Relaxed structures from a DFT study of these cases:
- an O vacancy with added SH near the interface of amorphous Al2O3 on amorphous InGaZnO4
- an O vacancy near the interface of amorphous Al2O3 on amorphous InGaZnO4

They can include metastable forms and reference structures, such as a clean host or a free molecule. Learned potentials proposed many of the starting structures, and made any amorphous part.

A periodic cell (Al52Ga20HIn20O157SZn20, charge +3), relaxed in r2SCAN:
271
Lattice="11 0 0 0 11 0 0 0 25.6374" pbc="T T T"
O 7.551 9.479 0.244
Ga 8.297 3.736 0.313
O 0.257 9.918 0.26
In 2.576 3.944 0.517
Zn 6.949 0.257 0.707
Zn 3.55 0.531 0.692
O 5.669 7.193 0.664
In 9.39 9.082 1.045
Ga 5.694 5.308 1.065
O 8.958 5.319 1.083
In 10.931 6.139 1.15
In 3.557 7.495 1.125
O 5.853 3.246 1.18
O 1.378 7.718 1.173
O 3.842 5.364 1.392
O 9.099 2.655 1.619
O 3.107 2.18 1.692
Zn -0.001 2.909 1.657
O 3.288 9.886 1.725
O 0.423 0.978 1.762
Zn 1.42 9.637 1.852
O 0.924 4.504 2.196
O 5.802 0.291 2.405
O 8.741 10.621 2.443
O 9.605 7.538 2.54
Ga 5.735 2.132 2.561
O 6.384 5.596 2.867
Zn 8.421 5.812 2.914
Ga 10.312 0.334 3.048
O 4.266 7.724 3.134
Ga 2.825 2.029 3.477
Zn 8.825 2.914 3.494
O 0.32 9.734 3.492
In 4.22 9.91 3.583
O 7.111 2.163 3.816
O 1.014 6.73 3.803
O 4.568 2.727 3.905
Zn 4.927 4.742 3.901
Ga 1.307 4.885 3.992
Ga 10.666 7.978 3.984
In 7.329 10.934 4.095
O 1.586 3.021 4.336
O 9.348 4.582 4.25
Zn 2.842 7.138 4.307
In 6.017 7.356 4.299
O 2.903 0.462 4.473
O 10.053 1.469 4.475
O 3.177 5.205 4.614
O 5.959 9.429 4.579
O 7.902 6.945 5.028
Zn 1.47 10.119 5.016
O 2.914 8.868 5.169
Ga 5.802 2.504 5.428
O 6.154 4.331 5.508
O 8.678 10.035 5.47
Zn 0.131 2.909 5.633
O 10.638 8.162 5.8
O 6.638 0.962 5.919
In 8.258 5.029 5.932
O 0.835 4.869 5.96
O 5.036 6.868 6.146
In 9.728 0.509 6.42
In 2.797 4.084 6.421
Zn 2.862 0.914 6.591
O 4.225 2.4 6.577
In 8.629 8.244 6.611
Zn 0.259 6.527 6.694
O 0.748 10.732 6.711
O 9.782 2.568 7.045
In 3.853 8.318 6.955
O 1.597 2.437 7.11
Zn 5.665 5.396 7.298
O 9.377 6.311 7.369
O 4.149 10.461 7.353
O 1.733 7.647 7.601
In 6.354 10.814 7.566
O 7.429 4.386 7.776
Ga 0.786 9.258 7.825
O 7.003 8.846 7.856
O 8.419 0.392 8.111
O 4.035 4.515 8.118
In 8.092 2.525 8.482
Ga 4.421 2.615 8.489
O 6.077 1.764 8.61
O 10.109 9.038 8.618
In 0.27 2.944 8.681
Zn 8.554 5.49 8.98
O 4.11 8.326 9.081
O 5.934 6.128 9.227
Ga 3.815 10.281 9.229
O 3.32 1.224 9.347
O 1.919 9.741 9.304
O 9.49 3.801 9.598
Zn 2.268 7.55 9.554
O 10.83 1.183 9.719
In 6.234 8.135 9.663
O 1.727 3.761 9.942
In 9.285 10.864 9.937
O 5.568 10.305 10.042
Zn 1.475 0.378 10.131
Ga 4.644 5.144 10.056
Ga 10.047 7.893 10.11
O 8.384 7.062 10.17
O 4.575 3.311 10.334
O 0.547 6.883 10.357
Zn 6.09 1.257 10.515
O 8.038 1.498 10.578
O 3.271 6.244 10.816
Ga 2.93 2.643 10.924
O 9.833 9.369 11.287
In 1.15 5.169 11.439
In 9.287 2.831 11.591
O 2.063 1.227 11.725
O 5.844 5.295 11.782
Zn 7.802 6.287 11.881
Ga 4.046 7.53 11.945
O 3.296 9.277 11.908
O 5.813 8.127 11.95
O 5.149 1.175 12.165
Zn 5.027 10.257 12.224
O 10.999 3.655 12.286
O 8.418 4.588 12.408
O 2.765 3.83 12.499
O 10.022 1.149 12.855
Ga 0.845 1.245 13.083
O 8.291 7.787 13.142
Ga 9.787 8.955 13.091
H 2.274 3.279 13.168
S 5.653 4.439 13.171
Ga 2.153 9.248 13.348
O 0.553 8.238 13.377
Ga 5.886 2.09 13.513
O 0.905 5.552 13.607
O 3.415 7.066 13.564
Zn 3.562 5.125 13.742
Ga 6.651 8.37 13.734
O 7.664 2.369 13.897
O 6.202 10.144 13.946
O 1.417 10.784 14.03
Al 0.158 4.017 14.078
Al 8.026 4.16 14.052
O 1.213 2.594 14.258
Al 0.685 6.946 14.616
O 9.502 9.941 14.584
In 9.227 1.086 14.828
O 9.572 3.829 14.852
O 7.551 5.602 15.025
O 3.074 9.189 15.01
O 5.274 1.522 15.212
O 5.763 7.598 15.221
Al 3.644 7.519 15.426
O 10.208 7.204 15.522
Al 6.116 10.949 15.547
O 4.114 5.74 15.611
O 3.106 3.477 15.802
Al 5.878 5.754 15.812
O 1.96 6.795 15.777
Al 1.989 10.427 15.755
Al 9.876 8.958 16.023
Al 1.446 2.529 16.08
O 0.711 4.279 16.084
Al 8.67 6.5 16.117
O 7.741 0.323 16.164
Al 2.429 5.089 16.248
O 2.332 1.035 16.3
O 10.598 1.883 16.361
Al 4.607 2.759 16.386
O 8.241 8.263 16.381
O 0.483 9.641 16.408
O 5.87 4.051 16.545
Al 9.883 3.562 16.693
O 5.511 9.775 16.723
Al 6.556 8.272 16.93
O 8.139 2.76 17.216
O 8.959 5.112 17.192
O 6.692 6.408 17.335
O 3.953 7.709 17.334
Al 7.323 4.266 17.58
O 2.738 10.153 17.63
Al 7.893 1.109 17.764
O 4.349 1.966 17.911
Al 4.229 9.348 17.885
O 2.523 5.23 17.979
O 1.561 2.596 18.061
Al 0.98 9.57 18.134
Al 2.661 1.077 18.158
Al 2.768 6.907 18.429
O 10.338 3.487 18.513
O 6.489 0.511 18.649
O 1.39 7.946 18.618
O 10.211 9.086 18.617
O 9.352 0.776 18.708
Al 10.912 1.778 18.704
Al 1.153 4.303 18.736
O 6.735 8.52 18.7
O 0.918 0.217 18.84
O 0.101 5.739 18.905
Al 7.196 6.789 19.139
Al 9.444 5.039 19.238
O 7.453 4.719 19.288
O 8.932 6.828 19.322
Al 10.694 7.429 19.318
Al 5.147 1.514 19.483
O 4.556 9.354 19.658
Al 9.479 10.294 19.683
Al 6.386 9.966 19.833
O 3.384 0.885 19.86
O 3.478 6.748 20.024
O 5.961 6.388 20.347
O 1.873 4.246 20.412
O 0.466 1.92 20.468
O 6.004 2.801 20.464
O 7.997 10.188 20.537
Al 0.979 0.199 20.753
Al 6.157 4.62 20.797
Al 4.86 7.759 20.804
O 5.583 0.356 20.899
O 2.075 9.773 20.863
O 9.768 4.705 20.959
O 0.109 7.469 21.04
Al 3.771 10.481 20.976
Al 2.957 5.475 21.126
O 10.446 10.387 21.108
Al 1.297 2.99 21.535
O 6.22 8.78 21.471
O 4.392 4.566 21.66
Al 6.607 1.663 21.841
Al 1.67 8.181 21.805
Al 0.062 5.778 21.854
O 3.617 8.281 22.045
O 1.832 6.291 22.21
Al 7.602 9.623 22.17
O 8.271 2.344 22.269
O 7.191 4.858 22.305
Al 8.874 4.194 22.414
O 2.698 2.457 22.534
O 1.003 0.49 22.559
O 0.425 3.979 22.668
O 3.879 10.952 22.78
Al 4.15 3.368 22.944
Al 10.61 10.251 22.901
O 7 0.111 23.039
O 9.07 9.081 23.017
O 9.776 5.93 23.116
O 5.613 2.392 23.152
Al 2.476 0.854 23.34
O 0.781 8.877 23.301
O 5.025 6.46 23.597
Al 6.576 5.767 23.708
Al 4.138 7.927 23.673
Al 9.272 7.458 23.779
Al 5.358 10.847 23.771
Al 8.701 1.715 23.889
O 10.005 0.538 24.214
O 9.318 3.532 24.232
O 7.573 7.17 24.213
O 5.356 9.14 24.27
Al 0.1 3.938 24.362
O 4.061 3.483 24.713
O 2.834 8.069 24.825
O 2.147 0.518 24.997
Al 5.719 2.655 25.036
Al 1.044 8.403 25.034
O 6.686 4.612 25.095
O 7.504 1.957 25.206
O 1.007 5.157 25.229
O 10.271 7.662 25.242
Al 6.542 8.223 25.214
O 5.203 0.817 25.271
O 0.613 2.586 25.374
Al 0.442 0.752 25.521

A periodic cell (Al52Ga20HIn20O157SZn20, charge +1), relaxed in r2SCAN:
271
Lattice="11 0 0 0 11 0 0 0 25.6374" pbc="T T T"
O 7.562 9.464 0.224
O 0.266 9.905 0.238
Ga 8.294 3.715 0.308
In 2.555 3.918 0.514
Zn 6.978 0.244 0.725
Zn 3.567 0.524 0.703
O 5.672 7.177 0.664
Ga 5.684 5.285 1.047
In 9.397 9.069 1.04
O 8.945 5.303 1.066
In 10.922 6.121 1.147
In 3.542 7.469 1.123
O 5.841 3.217 1.179
O 1.367 7.704 1.159
O 3.834 5.341 1.36
O 9.081 2.636 1.618
O 3.08 2.168 1.69
Zn 10.982 2.88 1.667
O 3.286 9.877 1.714
O 0.397 0.952 1.752
Zn 1.421 9.627 1.845
O 0.903 4.481 2.171
O 5.808 0.272 2.38
O 8.727 10.607 2.413
O 9.615 7.511 2.517
Ga 5.738 2.101 2.565
O 6.367 5.554 2.835
Zn 8.409 5.79 2.908
Ga 10.3 0.296 3.053
O 4.23 7.693 3.103
Ga 2.802 1.997 3.477
Zn 8.821 2.866 3.505
O 0.317 9.706 3.473
In 4.176 9.868 3.596
O 7.104 2.122 3.833
O 1.049 6.702 3.77
O 4.554 2.66 3.901
Zn 4.901 4.682 3.863
Ga 1.26 4.849 3.981
Ga 10.693 7.931 3.96
In 7.317 10.908 4.108
O 9.356 4.556 4.205
In 6.006 7.326 4.222
O 1.504 2.963 4.281
Zn 2.897 7.051 4.376
O 2.871 0.426 4.458
O 10.017 1.426 4.47
O 5.957 9.388 4.504
O 3.135 5.091 4.551
O 7.877 6.885 4.971
Zn 1.445 10.073 5.036
O 2.889 8.834 5.149
O 6.134 4.288 5.437
O 8.705 9.996 5.41
Ga 5.782 2.447 5.452
Zn 0.13 2.837 5.649
O 10.614 8.099 5.76
O 6.607 0.894 5.948
O 0.803 4.846 5.939
In 8.29 4.99 5.906
O 4.845 6.83 5.941
In 9.711 0.449 6.438
In 2.752 4.029 6.4
Zn 2.868 0.885 6.625
O 4.228 2.365 6.585
In 8.611 8.203 6.56
Zn 0.262 6.514 6.728
O 0.719 10.687 6.71
In 3.837 8.295 6.958
O 1.582 2.381 7.095
O 9.806 2.495 7.052
Zn 5.564 5.327 7.067
O 4.084 10.434 7.33
O 9.358 6.285 7.351
O 1.714 7.664 7.618
O 7.473 4.256 7.659
O 6.963 8.762 7.736
In 6.335 10.778 7.653
Ga 0.789 9.277 7.898
O 3.96 4.511 8.024
O 8.415 0.337 8.126
In 8.095 2.464 8.481
Ga 4.449 2.676 8.514
O 10.091 9.028 8.617
O 6.082 1.799 8.658
In 0.263 2.906 8.71
O 5.93 6.075 8.785
Zn 8.438 5.445 8.924
O 4.131 8.305 9.066
Ga 3.853 10.259 9.229
O 1.943 9.76 9.335
O 3.395 1.245 9.392
O 9.446 3.759 9.583
Zn 2.25 7.6 9.613
In 6.264 7.988 9.591
O 10.9 1.087 9.655
O 5.689 10.299 9.774
O 1.735 3.757 9.902
Ga 4.681 5.337 9.966
In 9.314 10.844 9.963
O 8.313 7.023 10.129
Ga 9.967 7.851 10.086
Zn 1.581 0.426 10.189
O 4.593 3.491 10.306
O 0.48 6.887 10.317
Zn 6.102 1.146 10.55
O 8.055 1.445 10.598
O 3.161 6.274 10.775
Ga 2.99 2.752 10.935
O 5.691 6.409 11.251
O 9.782 9.315 11.288
In 1.209 5.228 11.386
In 9.208 2.858 11.603
O 2.138 1.327 11.76
Zn 7.599 6.304 11.911
Ga 4.272 7.531 11.93
O 3.275 9.268 11.858
O 0.012 3.641 12.126
O 5.202 1.167 12.232
O 5.798 8.655 12.211
O 8.464 4.674 12.418
O 2.76 3.931 12.502
Zn 4.928 10.336 12.508
O 10.075 1.188 12.85
Ga 0.892 1.295 13.093
Ga 9.764 8.899 13.087
H 2.281 3.394 13.182
O 8.266 7.761 13.203
S 5.703 4.215 13.277
Ga 2.163 9.207 13.303
O 0.546 8.238 13.389
O 3.479 7.097 13.525
O 0.793 5.558 13.578
Ga 5.918 2.058 13.657
Zn 3.76 5.176 13.654
Ga 6.699 8.526 13.844
O 7.76 2.334 13.907
Al 0.039 4.017 13.859
Al 7.976 4.181 14.044
O 1.45 10.792 13.987
O 6.34 10.299 14.175
O 1.152 2.697 14.275
Al 0.666 6.932 14.609
O 9.502 9.931 14.564
In 9.251 1.064 14.823
O 9.589 3.941 14.853
O 3.071 9.196 14.998
O 7.538 5.598 15.082
O 5.768 7.635 15.282
O 5.338 1.528 15.378
Al 3.669 7.526 15.388
O 10.216 7.225 15.547
O 4.123 5.751 15.601
O 1.97 6.787 15.735
Al 1.975 10.441 15.715
Al 6.207 0.011 15.757
Al 5.873 5.736 15.832
O 3.085 3.471 15.854
Al 9.861 8.975 16.018
Al 1.417 2.563 16.101
Al 8.682 6.508 16.117
Al 2.46 5.103 16.247
O 7.867 0.318 16.295
O 2.28 1.043 16.295
O 10.58 1.918 16.341
Al 4.606 2.802 16.435
O 0.733 4.296 16.39
O 8.238 8.266 16.403
O 0.47 9.669 16.404
Al 9.908 3.606 16.699
O 5.829 4.092 16.69
O 5.534 9.792 16.832
Al 6.548 8.258 16.964
O 8.143 2.815 17.24
O 8.974 5.152 17.236
O 3.943 7.73 17.334
O 6.69 6.41 17.386
Al 7.327 4.319 17.616
O 2.73 10.178 17.64
Al 7.95 1.182 17.834
O 4.319 1.966 17.943
Al 4.207 9.356 17.902
O 2.59 5.26 17.986
O 1.555 2.56 18.122
Al 0.971 9.589 18.124
Al 2.652 1.074 18.162
Al 2.774 6.93 18.427
O 10.327 3.491 18.554
Al 1.141 4.333 18.596
O 1.393 7.97 18.617
O 10.207 9.1 18.628
O 6.514 0.562 18.672
O 6.762 8.523 18.741
O 9.377 0.829 18.798
Al 10.935 1.808 18.782
O 0.906 0.206 18.884
O 0.108 5.766 18.894
Al 9.464 5.05 19.247
Al 7.213 6.798 19.171
O 7.468 4.734 19.334
Al 10.699 7.444 19.324
O 8.944 6.84 19.38
Al 5.137 1.525 19.492
O 4.566 9.361 19.672
Al 9.496 10.309 19.703
Al 6.401 9.982 19.829
O 3.378 0.877 19.886
O 3.482 6.781 20.028
O 1.856 4.27 20.359
O 5.965 6.398 20.375
O 0.468 1.901 20.535
O 5.997 2.809 20.474
O 8.006 10.203 20.55
Al 0.991 0.182 20.784
Al 6.164 4.627 20.796
Al 4.868 7.772 20.809
O 5.59 0.361 20.908
O 2.09 9.759 20.884
O 9.786 4.701 20.97
O 0.128 7.465 21.045
Al 3.778 10.481 20.987
Al 2.954 5.474 21.083
O 10.455 10.367 21.135
Al 1.323 3.028 21.503
O 6.225 8.79 21.492
O 4.384 4.569 21.649
Al 6.604 1.668 21.838
Al 0.08 5.771 21.849
Al 1.687 8.167 21.808
O 3.633 8.277 22.061
O 1.853 6.283 22.203
Al 7.611 9.627 22.175
O 8.27 2.337 22.259
O 7.196 4.852 22.31
Al 8.878 4.189 22.409
O 2.704 2.452 22.516
O 1.02 0.439 22.596
O 0.461 3.988 22.668
O 3.891 10.952 22.792
Al 4.149 3.372 22.936
Al 10.621 10.226 22.919
O 9.07 9.069 23.027
O 7.011 0.112 23.051
O 9.789 5.922 23.117
O 5.616 2.4 23.15
Al 2.488 0.859 23.348
O 0.78 8.839 23.305
O 5.026 6.437 23.616
Al 6.578 5.75 23.712
Al 4.145 7.908 23.681
Al 9.274 7.444 23.778
Al 5.368 10.83 23.778
Al 8.694 1.698 23.876
O 10 0.527 24.214
O 9.321 3.521 24.215
O 7.577 7.15 24.215
O 5.36 9.124 24.276
Al 0.1 3.933 24.352
O 4.049 3.463 24.708
O 2.838 8.051 24.825
O 2.16 0.532 25.007
Al 5.713 2.638 25.034
Al 1.044 8.379 25.034
O 6.678 4.587 25.091
O 7.506 1.949 25.198
O 1.003 5.154 25.219
O 10.264 7.648 25.242
Al 6.547 8.206 25.216
O 5.209 0.806 25.267
O 0.603 2.58 25.37
Al 0.446 0.743 25.516

A periodic cell (Al52Ga20HIn20O157SZn20, charge +4, net moment 1 μB), relaxed in r2SCAN:
271
Lattice="11 0 0 0 11 0 0 0 25.6374" pbc="T T T"
Ga 8.25 3.717 0.113
O 7.554 9.456 0.224
O 0.255 9.896 0.241
In 2.588 3.954 0.507
Zn 3.505 0.543 0.695
O 5.692 7.19 0.672
Zn 6.841 0.148 0.761
In 9.392 9.079 1.032
Ga 5.687 5.303 1.076
In 3.583 7.513 1.113
O 5.808 3.225 1.167
O 8.979 5.194 1.166
In 10.991 6.138 1.193
O 1.403 7.718 1.16
O 3.839 5.378 1.368
Zn 0.087 2.885 1.634
O 9.124 2.993 1.635
O 0.266 0.967 1.708
O 3.019 2.18 1.697
O 3.286 9.891 1.726
Zn 1.421 9.628 1.832
O 0.931 4.492 2.212
O 5.764 0.287 2.433
O 8.709 10.615 2.433
O 9.611 7.499 2.512
Ga 5.77 2.133 2.571
O 6.386 5.574 2.867
Zn 8.404 5.833 3.012
Ga 10.289 0.28 3.081
O 4.272 7.723 3.125
Ga 2.84 2.031 3.499
O 0.323 9.713 3.474
Zn 8.859 2.905 3.576
In 4.203 9.906 3.598
O 7.16 2.124 3.791
O 1.02 6.712 3.752
O 4.59 2.71 3.905
Zn 4.948 4.73 3.94
Ga 1.314 4.872 4.01
Ga 10.671 7.95 3.969
In 7.318 10.917 4.121
O 1.582 3.011 4.348
O 9.371 4.588 4.279
Zn 2.845 7.121 4.289
In 6.006 7.351 4.308
O 2.887 0.453 4.475
O 10.059 1.467 4.466
O 3.186 5.192 4.614
O 5.95 9.416 4.585
O 7.911 6.923 4.991
Zn 1.46 10.094 5.028
O 2.906 8.846 5.158
O 8.717 10.04 5.446
Ga 5.78 2.486 5.466
O 6.179 4.301 5.515
Zn 0.154 2.909 5.668
O 10.637 8.143 5.772
O 6.617 0.943 5.925
O 0.849 4.888 5.966
In 8.276 5.022 5.966
O 5.03 6.849 6.145
In 9.726 0.517 6.441
In 2.8 4.103 6.449
Zn 2.843 0.915 6.614
O 4.206 2.404 6.586
In 8.638 8.247 6.593
Zn 0.267 6.54 6.719
O 0.748 10.733 6.712
O 9.771 2.584 7.039
In 3.854 8.315 6.951
O 1.59 2.453 7.13
Zn 5.676 5.402 7.32
O 4.125 10.458 7.334
O 9.379 6.321 7.372
O 1.731 7.665 7.606
In 6.343 10.815 7.608
O 7.432 4.402 7.796
O 7.002 8.828 7.811
Ga 0.798 9.282 7.861
O 8.414 0.397 8.118
O 4.043 4.522 8.128
In 8.094 2.535 8.5
Ga 4.418 2.626 8.507
O 6.082 1.798 8.606
O 10.112 9.048 8.62
In 0.267 2.96 8.704
Zn 8.559 5.505 8.999
O 4.115 8.329 9.077
O 5.94 6.137 9.237
Ga 3.818 10.283 9.216
O 3.328 1.224 9.343
O 1.926 9.748 9.326
O 9.49 3.811 9.61
Zn 2.277 7.548 9.558
In 6.251 8.147 9.648
O 10.844 1.172 9.687
O 5.62 10.322 9.923
In 9.29 10.875 9.949
O 1.728 3.783 9.951
Zn 1.493 0.397 10.14
Ga 4.656 5.157 10.081
Ga 10.053 7.909 10.12
O 8.386 7.081 10.175
O 4.571 3.324 10.35
O 0.549 6.89 10.355
Zn 6.097 1.24 10.506
O 8.043 1.509 10.58
O 3.279 6.258 10.823
Ga 2.925 2.673 10.942
O 9.839 9.381 11.297
In 1.14 5.185 11.454
In 9.273 2.84 11.616
O 2.071 1.249 11.731
O 5.848 5.317 11.793
Zn 7.814 6.306 11.89
Ga 4.06 7.547 11.943
O 5.818 8.175 11.947
O 3.305 9.296 11.908
O 5.168 1.159 12.157
O 10.996 3.658 12.29
Zn 5.005 10.263 12.305
O 8.421 4.606 12.417
O 2.759 3.851 12.514
O 10.023 1.148 12.854
Ga 0.846 1.256 13.083
Ga 9.793 8.972 13.105
H 2.269 3.297 13.183
S 5.657 4.441 13.172
O 8.299 7.799 13.151
Ga 2.153 9.248 13.345
O 0.554 8.244 13.38
Ga 5.898 2.091 13.504
O 0.89 5.564 13.614
O 3.422 7.082 13.56
Zn 3.572 5.143 13.742
Ga 6.662 8.379 13.744
O 7.675 2.376 13.884
O 6.209 10.152 13.965
O 1.421 10.79 14.019
Al 0.153 4.025 14.084
Al 8.024 4.171 14.059
O 1.207 2.602 14.263
Al 0.683 6.957 14.627
O 9.504 9.948 14.604
In 9.233 1.09 14.833
O 9.569 3.833 14.86
O 7.551 5.613 15.031
O 3.086 9.202 15.004
O 5.279 1.533 15.203
O 5.764 7.609 15.225
Al 3.651 7.531 15.423
O 10.213 7.215 15.541
O 4.117 5.75 15.608
Al 6.119 10.963 15.559
Al 1.994 10.438 15.742
O 3.105 3.486 15.799
Al 5.878 5.764 15.816
O 1.967 6.806 15.777
Al 1.448 2.535 16.082
O 0.712 4.285 16.094
Al 8.674 6.509 16.122
Al 9.879 8.967 16.051
O 7.741 0.338 16.172
Al 2.431 5.097 16.244
O 2.334 1.041 16.294
O 10.599 1.887 16.371
Al 4.607 2.769 16.376
O 8.238 8.269 16.385
O 0.499 9.647 16.398
O 5.87 4.059 16.545
Al 9.883 3.569 16.699
O 5.517 9.788 16.734
Al 6.556 8.28 16.935
O 8.137 2.77 17.228
O 8.958 5.119 17.199
O 6.688 6.416 17.343
O 3.962 7.72 17.336
Al 7.32 4.278 17.581
O 2.746 10.163 17.633
Al 7.895 1.12 17.769
O 4.35 1.964 17.897
Al 4.234 9.357 17.888
O 2.53 5.235 17.975
O 1.566 2.594 18.063
Al 0.992 9.572 18.121
Al 2.665 1.075 18.15
Al 2.776 6.91 18.422
O 10.342 3.487 18.515
O 1.397 7.949 18.611
O 10.207 9.081 18.576
O 6.492 0.519 18.665
O 9.352 0.775 18.709
Al 10.915 1.778 18.697
Al 1.159 4.303 18.726
O 6.741 8.53 18.709
O 0.917 0.213 18.84
O 0.106 5.735 18.907
Al 7.206 6.797 19.137
Al 9.448 5.036 19.242
O 7.445 4.731 19.291
O 8.939 6.829 19.329
Al 10.702 7.428 19.301
Al 5.138 1.516 19.465
O 4.57 9.37 19.665
Al 9.483 10.281 19.66
Al 6.396 9.979 19.834
O 3.408 0.875 19.855
O 3.493 6.751 20.018
O 5.972 2.833 20.431
O 1.885 4.244 20.401
O 5.976 6.412 20.361
O 0.465 1.912 20.472
O 8.009 10.178 20.537
Al 0.968 0.193 20.75
Al 6.158 4.646 20.78
Al 4.864 7.772 20.797
O 5.619 0.379 20.933
O 2.072 9.774 20.86
O 9.765 4.676 20.961
O 0.124 7.468 21.018
Al 3.76 10.47 20.979
Al 2.965 5.475 21.116
O 10.447 10.358 21.09
Al 1.297 2.996 21.522
O 6.213 8.803 21.494
O 4.397 4.57 21.672
Al 6.577 1.734 21.77
Al 0.07 5.775 21.835
Al 1.673 8.168 21.787
O 3.621 8.296 22.032
O 1.845 6.295 22.199
Al 7.627 9.595 22.158
O 8.237 2.306 22.265
O 7.186 4.831 22.297
Al 8.872 4.152 22.415
O 2.694 2.432 22.513
O 0.988 0.457 22.566
O 0.455 3.993 22.662
O 3.878 10.947 22.782
Al 4.139 3.347 22.927
Al 10.616 10.205 22.878
O 9.08 9.049 23.005
O 7.104 0.105 23.122
O 5.596 2.339 23.149
O 9.807 5.96 23.084
Al 2.461 0.84 23.335
O 0.777 8.838 23.296
O 5.042 6.489 23.601
Al 6.577 5.764 23.682
Al 4.143 7.948 23.657
Al 8.462 1.37 23.785
Al 9.294 7.444 23.777
Al 5.367 10.858 23.753
O 9.942 0.454 24.18
O 9.298 3.65 24.191
O 7.596 7.139 24.22
Al 0.075 3.941 24.343
O 5.376 9.151 24.254
O 4.049 3.454 24.698
O 2.85 8.084 24.818
O 2.116 0.521 24.994
Al 5.678 2.616 25.046
Al 1.053 8.383 25.025
O 6.662 4.62 25.089
O 7.505 1.942 25.209
O 1.002 5.131 25.249
Al 6.545 8.198 25.187
O 5.192 0.792 25.28
O 0.537 2.558 25.334
O 10.265 7.622 25.27
Al 0.382 0.732 25.468
